Relaxed crystal structures

Cu23MnO24 (P-1), relaxed in r2SCAN+U:
{"group": "P-1", "cell": {"a": 7.776, "b": 7.818, "c": 10.113, "alpha": 105.15, "beta": 102.6, "gamma": 111.43}, "sites": [["Cu", "1a", 0, 0, 0], ["Cu", "1b", 0, 0, 0.5], ["Cu", "1e", 0.5, 0.5, 0], ["Cu", "2i", 0.0775, 0.2464, 0.3305], ["Cu", "2i", 0.0847, 0.2518, 0.8343], ["Cu", "2i", 0.1622, 0.4993, 0.6672], ["Cu", "2i", 0.1698, 0.5003, 0.1682], ["Cu", "2i", 0.2439, 0.746, 0.9986], ["Cu", "2i", 0.2456, 0.7497, 0.5014], ["Cu", "2i", 0.3295, 0.9949, 0.3298], ["Cu", "2i", 0.3379, 0.005, 0.8374], ["Cu", "2i", 0.4121, 0.2444, 0.1633], ["Cu", "2i", 0.4131, 0.2446, 0.6682], ["Mn", "1h", 0.5, 0.5, 0.5], ["O", "2i", 0.0051, 0.2502, 0.0041], ["O", "2i", 0.0793, 0.4969, 0.8347], ["O", "2i", 0.0875, 0.0041, 0.8347], ["O", "2i", 0.1649, 0.2499, 0.6658], ["O", "2i", 0.174, 0.7549, 0.674], ["O", "2i", 0.2375, 0.4973, 0.4966], ["O", "2i", 0.2493, 0.9992, 0.4995], ["O", "2i", 0.3246, 0.2403, 0.3283], ["O", "2i", 0.3354, 0.7496, 0.3349], ["O", "2i", 0.4136, 0.996, 0.163], ["O", "2i", 0.4206, 0.5001, 0.1707], ["O", "2i", 0.4951, 0.7458, 0.9989]]}

Cu23SnO24 (P-1), relaxed in r2SCAN+U:
{"group": "P-1", "cell": {"a": 7.337, "b": 8.061, "c": 9.663, "alpha": 103.45, "beta": 105.38, "gamma": 105.02}, "sites": [["Cu", "1a", 0, 0, 0], ["Cu", "1b", 0, 0, 0.5], ["Cu", "1e", 0.5, 0.5, 0], ["Cu", "2i", 0.0677, 0.2401, 0.3316], ["Cu", "2i", 0.0904, 0.2591, 0.8338], ["Cu", "2i", 0.1497, 0.4957, 0.6674], ["Cu", "2i", 0.1832, 0.4973, 0.1785], ["Cu", "2i", 0.2452, 0.7434, 0.0023], ["Cu", "2i", 0.2723, 0.7602, 0.5137], ["Cu", "2i", 0.3151, 0.9875, 0.3245], ["Cu", "2i", 0.3363, 0.9966, 0.8404], ["Cu", "2i", 0.413, 0.2434, 0.6735], ["Cu", "2i", 0.4154, 0.247, 0.1603], ["Sn", "1h", 0.5, 0.5, 0.5], ["O", "2i", 0.0003, 0.2505, 0.5143], ["O", "2i", 0.0436, 0.9872, 0.3095], ["O", "2i", 0.1411, 0.2407, 0.151], ["O", "2i", 0.1827, 0.7419, 0.1881], ["O", "2i", 0.2047, 0.5045, 0.3929], ["O", "2i", 0.2287, 0.4953, 0.9876], ["O", "2i", 0.272, 0.9976, 0.0234], ["O", "2i", 0.3083, 0.7426, 0.8188], ["O", "2i", 0.3611, 0.2514, 0.8604], ["O", "2i", 0.4081, 0.0004, 0.6605], ["O", "2i", 0.4471, 0.2278, 0.4742], ["O", "2i", 0.462, 0.5022, 0.7002]]}

Cu23NiO24 (P-1), relaxed in r2SCAN+U:
{"group": "P-1", "cell": {"a": 7.724, "b": 7.769, "c": 10.478, "alpha": 106.7, "beta": 97.05, "gamma": 116.32}, "sites": [["Cu", "1a", 0, 0, 0], ["Cu", "1b", 0, 0, 0.5], ["Cu", "1e", 0.5, 0.5, 0], ["Cu", "2i", 0.0824, 0.2494, 0.8329], ["Cu", "2i", 0.0876, 0.2529, 0.3353], ["Cu", "2i", 0.1648, 0.4991, 0.1659], ["Cu", "2i", 0.1693, 0.5001, 0.667], ["Cu", "2i", 0.2512, 0.7496, 0.4996], ["Cu", "2i", 0.2529, 0.7521, 0.0013], ["Cu", "2i", 0.3299, 0.9974, 0.8311], ["Cu", "2i", 0.3353, 0.0019, 0.3347], ["Cu", "2i", 0.4184, 0.2521, 0.1681], ["Cu", "2i", 0.4183, 0.2528, 0.6654], ["Ni", "1h", 0.5, 0.5, 0.5], ["O", "2i", 0.0016, 0.7515, 0.0004], ["O", "2i", 0.0784, 0.997, 0.8308], ["O", "2i", 0.0865, 0.5015, 0.8348], ["O", "2i", 0.1632, 0.7459, 0.6648], ["O", "2i", 0.1663, 0.25, 0.6664], ["O", "2i", 0.2505, 0.9993, 0.5007], ["O", "2i", 0.2584, 0.5027, 0.5012], ["O", "2i", 0.3313, 0.7494, 0.3321], ["O", "2i", 0.3418, 0.2568, 0.3392], ["O", "2i", 0.4157, 0.499, 0.1664], ["O", "2i", 0.4185, 0.0028, 0.1679], ["O", "2i", 0.4959, 0.2474, 0.998]]}

SrCu23O24 (P-1), relaxed in r2SCAN+U:
{"group": "P-1", "cell": {"a": 7.438, "b": 8.04, "c": 10.569, "alpha": 71, "beta": 71.65, "gamma": 62.75}, "sites": [["Sr", "1a", 0, 0, 0], ["Cu", "1b", 0, 0, 0.5], ["Cu", "1d", 0.5, 0, 0], ["Cu", "1f", 0.5, 0, 0.5], ["Cu", "2i", 0.0909, 0.1723, 0.173], ["Cu", "2i", 0.098, 0.1664, 0.6574], ["Cu", "2i", 0.1388, 0.3385, 0.3467], ["Cu", "2i", 0.1874, 0.3327, 0.8198], ["Cu", "2i", 0.2572, 0.4915, 0.0003], ["Cu", "2i", 0.2695, 0.4951, 0.4919], ["Cu", "2i", 0.3224, 0.6722, 0.6697], ["Cu", "2i", 0.3509, 0.6529, 0.1639], ["Cu", "2i", 0.4061, 0.8364, 0.3356], ["Cu", "2i", 0.455, 0.8238, 0.8184], ["O", "2i", 0.0406, 0.7458, 0.4932], ["O", "2i", 0.0877, 0.4151, 0.6518], ["O", "2i", 0.0906, 0.9195, 0.672], ["O", "2i", 0.1503, 0.5833, 0.8325], ["O", "2i", 0.2419, 0.0814, 0.8034], ["O", "2i", 0.2596, 0.2473, 0.0007], ["O", "2i", 0.3029, 0.7134, 0.9833], ["O", "2i", 0.311, 0.4216, 0.1839], ["O", "2i", 0.3131, 0.9153, 0.1603], ["O", "2i", 0.3648, 0.0902, 0.3447], ["O", "2i", 0.4469, 0.5802, 0.3314], ["O", "2i", 0.4981, 0.2458, 0.4932]]}

Cu23PdO24 (P-1), relaxed in r2SCAN+U:
{"group": "P-1", "cell": {"a": 7.642, "b": 7.846, "c": 10.388, "alpha": 106.12, "beta": 97.34, "gamma": 114.91}, "sites": [["Cu", "1a", 0, 0, 0], ["Cu", "1b", 0, 0, 0.5], ["Cu", "1e", 0.5, 0.5, 0], ["Cu", "2i", 0.0747, 0.2451, 0.3301], ["Cu", "2i", 0.0848, 0.2518, 0.8332], ["Cu", "2i", 0.163, 0.4984, 0.6663], ["Cu", "2i", 0.1669, 0.5008, 0.1656], ["Cu", "2i", 0.2496, 0.7519, 0.0008], ["Cu", "2i", 0.2502, 0.7536, 0.4997], ["Cu", "2i", 0.3304, 0.9969, 0.3327], ["Cu", "2i", 0.3392, 0.0029, 0.8342], ["Cu", "2i", 0.414, 0.2503, 0.1647], ["Cu", "2i", 0.4191, 0.2572, 0.6658], ["Pd", "1h", 0.5, 0.5, 0.5], ["O", "2i", 0.0057, 0.2512, 0.0037], ["O", "2i", 0.0847, 0.0028, 0.8319], ["O", "2i", 0.0906, 0.5037, 0.839], ["O", "2i", 0.158, 0.2476, 0.6612], ["O", "2i", 0.1778, 0.7544, 0.672], ["O", "2i", 0.2339, 0.4969, 0.4922], ["O", "2i", 0.2583, 0.0057, 0.5055], ["O", "2i", 0.3265, 0.7478, 0.3284], ["O", "2i", 0.3287, 0.2435, 0.3322], ["O", "2i", 0.4085, 0.0002, 0.1621], ["O", "2i", 0.4202, 0.5001, 0.1689], ["O", "2i", 0.4978, 0.2499, 0.9963]]}

Cu23MgO24 (P-1), relaxed in r2SCAN+U:
{"group": "P-1", "cell": {"a": 7.125, "b": 7.24, "c": 11.627, "alpha": 90.11, "beta": 107.33, "gamma": 118.03}, "sites": [["Cu", "1a", 0, 0, 0], ["Cu", "1b", 0, 0, 0.5], ["Cu", "1d", 0.5, 0, 0], ["Cu", "2i", 0, 0.3326, 0.1654], ["Cu", "2i", 0.0006, 0.663, 0.3343], ["Cu", "2i", 0.2458, 0.1693, 0.3302], ["Cu", "2i", 0.2496, 0.1674, 0.8331], ["Cu", "2i", 0.2495, 0.4929, 0.5007], ["Cu", "2i", 0.2496, 0.5001, 0.999], ["Cu", "2i", 0.2498, 0.8317, 0.6673], ["Cu", "2i", 0.2501, 0.8351, 0.1655], ["Cu", "2i", 0.4971, 0.6695, 0.3307], ["Cu", "2i", 0.4999, 0.335, 0.1666], ["Mg", "1f", 0.5, 0, 0.5], ["O", "2i", 0.0283, 0.0815, 0.6675], ["O", "2i", 0.029, 0.7469, 0.0021], ["O", "2i", 0.0328, 0.4102, 0.3342], ["O", "2i", 0.2162, 0.7438, 0.4997], ["O", "2i", 0.22, 0.0893, 0.1643], ["O", "2i", 0.2198, 0.4205, 0.8311], ["O", "2i", 0.2776, 0.5795, 0.166], ["O", "2i", 0.278, 0.9137, 0.8352], ["O", "2i", 0.2868, 0.2388, 0.5017], ["O", "2i", 0.4689, 0.9231, 0.3284], ["O", "2i", 0.4704, 0.2536, 0.9988], ["O", "2i", 0.4725, 0.5829, 0.6657]]}

Cu23CrO24 (P-1), relaxed in r2SCAN+U:
{"group": "P-1", "cell": {"a": 7.786, "b": 7.796, "c": 10.496, "alpha": 106.77, "beta": 96.71, "gamma": 116.89}, "sites": [["Cu", "1a", 0, 0, 0], ["Cu", "1b", 0, 0, 0.5], ["Cu", "1e", 0.5, 0.5, 0], ["Cu", "2i", 0.078, 0.2462, 0.3313], ["Cu", "2i", 0.0842, 0.25, 0.8325], ["Cu", "2i", 0.1651, 0.4989, 0.6659], ["Cu", "2i", 0.1668, 0.4992, 0.1668], ["Cu", "2i", 0.2482, 0.7487, 0.9995], ["Cu", "2i", 0.2491, 0.7478, 0.4993], ["Cu", "2i", 0.3311, 0.9997, 0.3325], ["Cu", "2i", 0.3366, 0.003, 0.8345], ["Cu", "2i", 0.4149, 0.2489, 0.1665], ["Cu", "2i", 0.4169, 0.2498, 0.6667], ["Cr", "1h", 0.5, 0.5, 0.5], ["O", "2i", 0.0003, 0.249, 0.9996], ["O", "2i", 0.0809, 0.4978, 0.8331], ["O", "2i", 0.087, 0.0029, 0.8349], ["O", "2i", 0.1676, 0.2508, 0.6662], ["O", "2i", 0.1683, 0.7507, 0.6679], ["O", "2i", 0.2474, 0.4994, 0.4989], ["O", "2i", 0.2484, 0.9965, 0.5003], ["O", "2i", 0.3291, 0.2461, 0.3319], ["O", "2i", 0.3345, 0.7526, 0.3327], ["O", "2i", 0.4161, 0.4988, 0.1664], ["O", "2i", 0.4158, 0.9999, 0.1657], ["O", "2i", 0.4969, 0.7471, 0.9989]]}

Cu23VO24 (P-1), relaxed in r2SCAN+U:
{"group": "P-1", "cell": {"a": 7.864, "b": 7.888, "c": 10.438, "alpha": 107.43, "beta": 95, "gamma": 118.74}, "sites": [["Cu", "1a", 0, 0, 0], ["Cu", "1b", 0, 0, 0.5], ["Cu", "1e", 0.5, 0.5, 0], ["Cu", "2i", 0.0834, 0.2483, 0.3326], ["Cu", "2i", 0.0837, 0.2513, 0.8335], ["Cu", "2i", 0.1646, 0.5004, 0.6679], ["Cu", "2i", 0.1659, 0.4973, 0.1657], ["Cu", "2i", 0.2495, 0.7512, 0.5001], ["Cu", "2i", 0.2498, 0.7498, 0.9997], ["Cu", "2i", 0.3327, 0.9982, 0.8333], ["Cu", "2i", 0.3337, 0.9975, 0.3318], ["Cu", "2i", 0.4158, 0.2478, 0.1642], ["Cu", "2i", 0.4172, 0.251, 0.6685], ["V", "1h", 0.5, 0.5, 0.5], ["O", "2i", 0.0039, 0.7553, 0.4993], ["O", "2i", 0.0797, 0.4938, 0.3336], ["O", "2i", 0.0889, 0.0042, 0.3322], ["O", "2i", 0.1598, 0.7408, 0.1659], ["O", "2i", 0.1731, 0.2547, 0.1649], ["O", "2i", 0.2424, 0.9922, 0.9996], ["O", "2i", 0.2563, 0.5067, 0.9992], ["O", "2i", 0.3278, 0.2434, 0.8347], ["O", "2i", 0.3408, 0.7572, 0.834], ["O", "2i", 0.4113, 0.496, 0.6691], ["O", "2i", 0.4214, 0.0081, 0.6666], ["O", "2i", 0.4952, 0.7469, 0.5013]]}

Cu23VO24 (P-1), relaxed in r2SCAN+U:
{"group": "P-1", "cell": {"a": 7.294, "b": 7.996, "c": 9.647, "alpha": 103.15, "beta": 105.18, "gamma": 105.08}, "sites": [["Cu", "1a", 0, 0, 0], ["Cu", "1b", 0, 0, 0.5], ["Cu", "1e", 0.5, 0.5, 0], ["Cu", "2i", 0.0766, 0.245, 0.3356], ["Cu", "2i", 0.0896, 0.2599, 0.8318], ["Cu", "2i", 0.1484, 0.4985, 0.6652], ["Cu", "2i", 0.1827, 0.4968, 0.1781], ["Cu", "2i", 0.2474, 0.7467, 0.0017], ["Cu", "2i", 0.2743, 0.7565, 0.5145], ["Cu", "2i", 0.3147, 0.9875, 0.3264], ["Cu", "2i", 0.3359, 0.9995, 0.8366], ["Cu", "2i", 0.4115, 0.248, 0.6647], ["Cu", "2i", 0.4174, 0.2466, 0.1665], ["V", "1h", 0.5, 0.5, 0.5], ["O", "2i", 0.0013, 0.2533, 0.5162], ["O", "2i", 0.0426, 0.9882, 0.3098], ["O", "2i", 0.1426, 0.2405, 0.151], ["O", "2i", 0.1845, 0.7429, 0.1879], ["O", "2i", 0.213, 0.506, 0.3917], ["O", "2i", 0.228, 0.4964, 0.9873], ["O", "2i", 0.2744, 1.0013, 0.0211], ["O", "2i", 0.3068, 0.7433, 0.8159], ["O", "2i", 0.3615, 0.2561, 0.8527], ["O", "2i", 0.4074, 0.0023, 0.6555], ["O", "2i", 0.4456, 0.2347, 0.4676], ["O", "2i", 0.4537, 0.5081, 0.6809]]}
